Relaxed structures from a DFT study of Ag at the coincidence interface of Cu(111) with Al-terminated wurtzite AlN(0001)

They can include metastable forms and reference structures, such as a clean host or a free molecule. Learned potentials proposed many of the starting structures, and made any amorphous part.

A slab (AgAl36Cu90N36), relaxed in r2SCAN with the first 31 atoms held:
163
Lattice="8.849 2.1896 0 -6.3207 6.5687 0 0 0 35.53" pbc="T T F"
Al -0.415 1.694 14.159
Al 2.531 2.423 14.184
Al 5.483 3.157 14.184
Al -2.521 3.886 14.184
Al 0.422 4.619 14.184
Al 3.371 5.346 14.184
Al -4.636 6.073 14.159
Al -1.685 6.801 14.184
Al 1.267 7.539 14.159
N 2.531 8.751 14.692
N -2.099 2.185 14.769
N 0.847 2.913 14.765
N 3.795 3.642 14.85
N 1.684 5.836 14.769
N 4.637 6.56 14.765
N -3.369 7.286 14.769
N -0.42 8.023 14.765
N -1.261 5.102 14.871
Cu 2.531 8.751 16.649
Cu 6.308 2.038 16.653
Cu -1.423 2.163 16.673
Cu 3.805 2.225 16.668
Cu 1.149 2.268 16.653
Cu -0.071 4.347 16.747
Cu 2.562 4.343 16.668
Cu -2.511 4.448 16.747
Cu 5.018 4.36 16.668
Cu 1.365 6.431 16.673
Cu -1.203 6.511 16.747
Cu 3.928 6.621 16.653
Cu -3.726 6.712 16.673
Al 0.845 2.911 6.504
Al 3.795 3.642 6.502
Al -1.262 5.102 6.501
Al 4.638 6.563 6.504
Al -0.417 8.021 6.504
Al 2.531 8.751 6.513
Al 6.747 4.372 6.877
Al 1.688 5.833 6.879
Al -3.37 7.29 6.875
N -0.398 1.691 7.237
N 2.526 2.446 7.229
N 5.466 3.141 7.229
N -2.531 3.906 7.23
N 0.409 4.6 7.23
N 3.394 5.339 7.23
N -4.647 6.059 7.237
N -1.663 6.799 7.229
N 1.26 7.555 7.237
Al -0.396 1.69 9.165
Al 2.526 2.448 9.156
Al 5.464 3.139 9.157
Al -2.532 3.908 9.156
Al 0.408 4.598 9.156
Al 3.396 5.338 9.157
Al -4.649 6.058 9.166
Al -1.66 6.799 9.156
Al 1.26 7.557 9.166
N 6.742 4.373 9.715
N 1.688 5.829 9.715
N -3.366 7.293 9.716
N 0.849 2.914 9.766
N 3.795 3.642 9.761
N -1.261 5.102 9.761
N 4.638 6.558 9.766
N -0.422 8.023 9.766
N 2.531 8.751 9.763
Al 0.849 2.914 11.678
Al 3.795 3.642 11.669
Al 6.743 4.375 11.658
Al -1.261 5.102 11.669
Al 1.686 5.829 11.658
Al 4.638 6.558 11.679
Al -3.365 7.291 11.658
Al -0.422 8.023 11.678
Al 2.531 8.751 11.677
N -0.423 1.702 12.238
N -4.625 6.075 12.238
N 1.264 7.528 12.237
N 2.539 2.424 12.262
N 5.478 3.163 12.262
N -2.521 3.887 12.264
N 0.421 4.618 12.264
N 3.369 5.339 12.262
N -1.684 6.8 12.264
Cu -0.022 1.45 18.685
Cu 5.038 1.442 18.732
Cu 2.498 1.488 18.714
Cu 3.794 3.64 18.737
Cu 6.305 3.593 18.712
Cu 1.268 3.661 18.731
Cu -5.043 5.849 18.685
Cu 2.579 5.838 18.713
Cu 5.075 5.816 18.73
Cu 1.278 7.998 18.685
Cu -1.274 3.616 18.765
Cu 0.027 5.831 18.766
Cu -2.54 5.851 18.766
Cu 1.258 0.714 20.782
Cu -2.533 2.891 20.805
Cu 0.003 2.898 20.799
Cu 2.526 2.906 20.804
Cu 5.052 2.9 20.803
Cu 7.584 2.898 20.779
Cu -3.798 5.091 20.798
Cu -1.264 5.093 20.81
Cu 1.275 5.096 20.805
Cu 3.795 5.093 20.802
Cu -2.538 7.291 20.808
Cu -0.001 7.288 20.798
Cu 2.53 7.286 20.78
Cu 2.521 8.737 22.846
Cu -1.271 2.165 22.855
Cu 1.261 2.166 22.859
Cu 3.785 2.17 22.873
Cu 6.313 2.169 22.86
Cu -2.536 4.358 22.861
Cu -0.002 4.356 22.861
Cu 2.526 4.356 22.869
Cu 5.048 4.356 22.868
Cu -3.802 6.55 22.858
Cu 1.26 6.549 22.855
Cu 3.784 6.549 22.855
Cu -1.272 6.55 22.865
Cu -0.011 1.437 24.916
Cu 2.519 1.44 24.937
Cu 5.045 1.441 24.937
Cu -1.275 3.628 24.915
Cu 1.257 3.627 24.926
Cu 3.782 3.627 24.943
Cu 6.309 3.627 24.926
Cu -5.07 5.821 24.918
Cu -2.541 5.822 24.924
Cu -0.009 5.82 24.919
Cu 2.519 5.819 24.923
Cu 5.043 5.82 24.922
Cu 1.253 8.008 24.918
Cu 1.252 0.702 26.982
Cu -2.542 2.894 26.969
Cu -0.016 2.892 26.969
Cu 2.512 2.892 27.005
Cu 5.044 2.894 27.005
Cu 7.576 2.893 26.973
Cu -3.81 5.078 26.974
Cu -1.278 5.082 26.967
Cu 1.246 5.085 26.974
Cu 3.775 5.08 26.985
Cu -2.542 7.271 27.002
Cu -0.015 7.275 26.981
Cu 2.513 7.272 26.976
Cu -1.286 2.166 29.016
Cu 1.191 2.156 29.027
Cu 6.366 2.165 29.028
Cu -0.015 4.342 29.016
Cu -2.535 4.356 29.016
Cu 2.482 4.4 29.029
Cu 5.068 4.405 29.027
Cu -3.834 6.489 29.028
Cu -1.244 6.492 29.025
Cu 1.251 6.548 29.023
Cu 3.771 6.538 29.024
Cu 2.52 8.725 29.023
Ag 3.778 2.161 29.332

A slab (AgAl36Cu90N36, net moment 0.8 μB), relaxed in r2SCAN with the first 31 atoms held:
163
Lattice="8.849 2.1896 0 -6.3207 6.5687 0 0 0 35.53" pbc="T T F"
Al -0.415 1.694 14.159
Al 2.531 2.423 14.184
Al 5.483 3.157 14.184
Al -2.521 3.886 14.184
Al 0.422 4.619 14.184
Al 3.371 5.346 14.184
Al -4.636 6.073 14.159
Al -1.685 6.801 14.184
Al 1.267 7.539 14.159
N 2.531 8.751 14.692
N -2.099 2.185 14.769
N 0.847 2.913 14.765
N 3.795 3.642 14.85
N 1.684 5.836 14.769
N 4.637 6.56 14.765
N -3.369 7.286 14.769
N -0.42 8.023 14.765
N -1.261 5.102 14.871
Cu 2.531 8.751 16.649
Cu 6.308 2.038 16.653
Cu -1.423 2.163 16.673
Cu 3.805 2.225 16.668
Cu 1.149 2.268 16.653
Cu -0.071 4.347 16.747
Cu 2.562 4.343 16.668
Cu -2.511 4.448 16.747
Cu 5.018 4.36 16.668
Cu 1.365 6.431 16.673
Cu -1.203 6.511 16.747
Cu 3.928 6.621 16.653
Cu -3.726 6.712 16.673
Ag 4.188 1.895 4.528
Al 0.045 0.02 6.517
Al 3.807 3.574 6.521
Al -4.183 4.405 6.537
Al -1.302 5.137 6.535
Al 5.81 1.458 6.57
Al 0.882 2.868 6.58
Al -3.344 7.299 6.58
Al 1.684 5.83 6.906
Al -2.103 2.185 6.976
N 1.24 7.574 7.138
N 0.396 4.586 7.175
N 3.406 5.326 7.155
N -4.627 6.078 7.233
N -0.398 1.691 7.255
N 2.534 2.425 7.283
N 5.475 3.151 7.287
N -2.526 3.907 7.253
N -1.682 6.787 7.305
Al 0.398 4.59 9.142
Al 3.408 5.331 9.128
Al -4.627 6.079 9.144
Al 1.253 7.571 9.132
Al -0.387 1.689 9.192
Al 2.535 2.421 9.166
Al 5.461 3.139 9.196
Al -2.531 3.918 9.183
Al -1.686 6.802 9.179
N 1.689 5.833 9.647
N -2.102 2.188 9.717
N 2.534 8.742 9.745
N 0.854 2.919 9.765
N 3.789 3.647 9.764
N -1.255 5.101 9.771
N 4.63 6.561 9.751
N -3.37 7.29 9.771
N -0.418 8.018 9.767
Al 1.687 5.831 11.639
Al -2.104 2.187 11.667
Al 0.853 2.916 11.681
Al 3.792 3.644 11.673
Al -1.258 5.103 11.676
Al 4.634 6.561 11.673
Al -3.367 7.29 11.679
Al -0.42 8.02 11.682
Al 2.534 8.746 11.67
N -0.42 1.699 12.229
N -4.629 6.072 12.242
N 1.267 7.524 12.227
N 2.539 2.428 12.267
N 5.478 3.163 12.255
N -2.524 3.889 12.258
N 0.427 4.622 12.255
N 3.364 5.343 12.25
N -1.68 6.8 12.268
Cu 5.039 1.444 18.731
Cu -0.021 1.451 18.685
Cu 2.499 1.49 18.713
Cu 3.794 3.642 18.736
Cu 6.306 3.594 18.713
Cu 1.269 3.662 18.732
Cu 2.58 5.839 18.712
Cu 5.076 5.818 18.729
Cu -5.042 5.851 18.684
Cu 1.279 7.999 18.685
Cu -1.274 3.618 18.765
Cu 0.028 5.832 18.766
Cu -2.539 5.853 18.766
Cu 1.26 0.716 20.78
Cu -2.533 2.893 20.805
Cu 0.003 2.9 20.799
Cu 2.526 2.908 20.803
Cu 5.051 2.902 20.803
Cu 7.584 2.9 20.779
Cu -3.797 5.093 20.798
Cu -1.264 5.094 20.811
Cu 1.275 5.098 20.805
Cu 3.795 5.094 20.801
Cu -2.536 7.293 20.807
Cu -0.001 7.291 20.797
Cu 2.531 7.288 20.78
Cu 2.522 8.742 22.845
Cu -1.27 2.169 22.857
Cu 1.262 2.168 22.859
Cu 3.786 2.174 22.875
Cu 6.312 2.174 22.858
Cu -2.534 4.361 22.863
Cu -0.001 4.36 22.863
Cu 2.526 4.359 22.867
Cu 5.047 4.361 22.868
Cu -3.799 6.554 22.856
Cu -1.269 6.554 22.865
Cu 1.261 6.552 22.855
Cu 3.786 6.553 22.854
Cu -0.011 1.439 24.918
Cu 2.521 1.442 24.936
Cu 5.046 1.444 24.936
Cu -1.274 3.631 24.921
Cu 1.262 3.625 24.924
Cu 3.784 3.629 24.943
Cu 6.305 3.629 24.923
Cu -5.068 5.825 24.914
Cu -2.538 5.828 24.922
Cu -0.006 5.821 24.921
Cu 2.521 5.82 24.919
Cu 5.044 5.824 24.924
Cu 1.253 8.01 24.913
Cu 1.257 0.712 26.979
Cu -2.54 2.893 26.972
Cu -0.011 2.899 26.971
Cu 2.535 2.884 27.021
Cu 5.024 2.884 27.02
Cu 7.569 2.897 26.966
Cu -3.804 5.089 26.968
Cu -1.282 5.087 26.97
Cu 1.251 5.081 26.968
Cu 3.78 5.078 26.983
Cu -2.541 7.298 27.017
Cu -0.02 7.278 26.979
Cu 2.515 7.275 26.966
Cu -1.287 2.166 29.019
Cu 1.224 2.165 28.993
Cu 6.334 2.164 28.991
Cu -0.01 4.348 29.018
Cu -2.538 4.364 29.019
Cu 2.503 4.379 28.992
Cu 5.055 4.379 28.994
Cu -3.82 6.524 28.99
Cu -1.265 6.524 28.991
Cu 3.775 6.541 29.02
Cu 1.248 6.551 29.017
Cu 2.522 8.735 29.018

A slab (Al36Cu91N36), relaxed in r2SCAN with the first 31 atoms held:
163
Lattice="8.849 2.1896 0 -6.3207 6.5687 0 0 0 35.53" pbc="T T F"
Al -0.415 1.694 14.159
Al 2.531 2.423 14.184
Al 5.483 3.157 14.184
Al -2.521 3.886 14.184
Al 0.422 4.619 14.184
Al 3.371 5.346 14.184
Al -4.636 6.073 14.159
Al -1.685 6.801 14.184
Al 1.267 7.539 14.159
N 2.531 8.751 14.692
N -2.099 2.185 14.769
N 0.847 2.913 14.765
N 3.795 3.642 14.85
N 1.684 5.836 14.769
N 4.637 6.56 14.765
N -3.369 7.286 14.769
N -0.42 8.023 14.765
N -1.261 5.102 14.871
Cu 2.531 8.751 16.649
Cu 6.308 2.038 16.653
Cu -1.423 2.163 16.673
Cu 3.805 2.225 16.668
Cu 1.149 2.268 16.653
Cu -0.071 4.347 16.747
Cu 2.562 4.343 16.668
Cu -2.511 4.448 16.747
Cu 5.018 4.36 16.668
Cu 1.365 6.431 16.673
Cu -1.203 6.511 16.747
Cu 3.928 6.621 16.653
Cu -3.726 6.712 16.673
Al 0.844 2.911 6.503
Al 3.795 3.642 6.502
Al -1.262 5.101 6.501
Al 4.638 6.563 6.504
Al -0.417 8.021 6.504
Al 2.531 8.751 6.513
Al 6.746 4.372 6.877
Al 1.688 5.833 6.876
Al -3.369 7.29 6.877
N -0.398 1.691 7.236
N 2.526 2.446 7.229
N 5.466 3.141 7.229
N -2.531 3.906 7.23
N 0.409 4.601 7.229
N 3.394 5.339 7.23
N -4.647 6.059 7.236
N -1.662 6.799 7.23
N 1.261 7.555 7.236
Al -0.396 1.69 9.165
Al 2.526 2.449 9.156
Al 5.464 3.14 9.156
Al -2.532 3.908 9.156
Al 0.408 4.598 9.156
Al 3.396 5.338 9.157
Al -4.649 6.058 9.165
Al -1.66 6.799 9.156
Al 1.26 7.557 9.165
N 6.742 4.373 9.716
N 1.688 5.829 9.715
N -3.366 7.293 9.715
N 0.848 2.914 9.765
N 3.795 3.642 9.761
N -1.262 5.102 9.762
N 4.638 6.558 9.766
N -0.422 8.023 9.766
N 2.531 8.751 9.763
Al 0.849 2.914 11.678
Al 3.795 3.642 11.669
Al 6.743 4.375 11.658
Al -1.261 5.102 11.669
Al 1.686 5.829 11.658
Al 4.638 6.558 11.679
Al -3.365 7.291 11.658
Al -0.422 8.023 11.678
Al 2.531 8.751 11.676
N -0.423 1.702 12.238
N -4.625 6.076 12.238
N 1.264 7.528 12.237
N 2.539 2.424 12.262
N 5.478 3.163 12.262
N -2.521 3.887 12.264
N 0.421 4.618 12.264
N 3.369 5.339 12.262
N -1.684 6.801 12.264
Cu 5.04 1.444 18.731
Cu -0.02 1.451 18.686
Cu 2.499 1.49 18.714
Cu 3.795 3.642 18.737
Cu 6.307 3.594 18.712
Cu 1.27 3.663 18.731
Cu 2.58 5.84 18.713
Cu 5.077 5.818 18.73
Cu -5.042 5.851 18.686
Cu 1.279 8 18.686
Cu -1.273 3.618 18.765
Cu 0.028 5.833 18.766
Cu -2.54 5.852 18.766
Cu 1.261 0.717 20.782
Cu -2.53 2.894 20.805
Cu 0.006 2.902 20.799
Cu 2.528 2.91 20.802
Cu 5.055 2.904 20.802
Cu 7.588 2.901 20.781
Cu -3.796 5.093 20.799
Cu -1.262 5.095 20.81
Cu 1.277 5.1 20.806
Cu 3.797 5.096 20.802
Cu -2.535 7.293 20.806
Cu 0.002 7.291 20.798
Cu 2.533 7.289 20.781
Cu 2.525 8.742 22.849
Cu -1.266 2.17 22.857
Cu 1.263 2.17 22.858
Cu 3.789 2.174 22.867
Cu 6.318 2.174 22.858
Cu -2.532 4.36 22.863
Cu 0 4.361 22.863
Cu 2.528 4.361 22.867
Cu 5.052 4.361 22.867
Cu -3.798 6.551 22.857
Cu -1.268 6.553 22.863
Cu 1.263 6.554 22.857
Cu 3.787 6.552 22.858
Cu -0.006 1.444 24.921
Cu 2.522 1.444 24.926
Cu 5.051 1.445 24.926
Cu -1.27 3.633 24.924
Cu 1.258 3.633 24.926
Cu 3.787 3.634 24.932
Cu 6.315 3.635 24.926
Cu -5.064 5.824 24.921
Cu -2.536 5.824 24.924
Cu -0.006 5.824 24.924
Cu 2.522 5.824 24.926
Cu 5.049 5.824 24.927
Cu 1.259 8.014 24.921
Cu 1.254 0.708 26.982
Cu -2.538 2.898 26.982
Cu -0.009 2.898 26.982
Cu 2.519 2.898 26.985
Cu 5.048 2.898 26.985
Cu 7.576 2.898 26.982
Cu -3.803 5.088 26.982
Cu -1.274 5.088 26.98
Cu 1.254 5.088 26.982
Cu 3.782 5.088 26.985
Cu -2.538 7.278 26.982
Cu -0.009 7.278 26.981
Cu 2.518 7.277 26.982
Cu -1.273 2.167 29.023
Cu 1.255 2.166 29.025
Cu 3.784 2.167 29.025
Cu 6.313 2.167 29.025
Cu -2.538 4.357 29.023
Cu -0.01 4.356 29.023
Cu 2.519 4.356 29.025
Cu 5.048 4.357 29.025
Cu -3.801 6.546 29.024
Cu -1.273 6.546 29.023
Cu 1.255 6.546 29.024
Cu 3.783 6.547 29.025
Cu 2.52 8.736 29.024
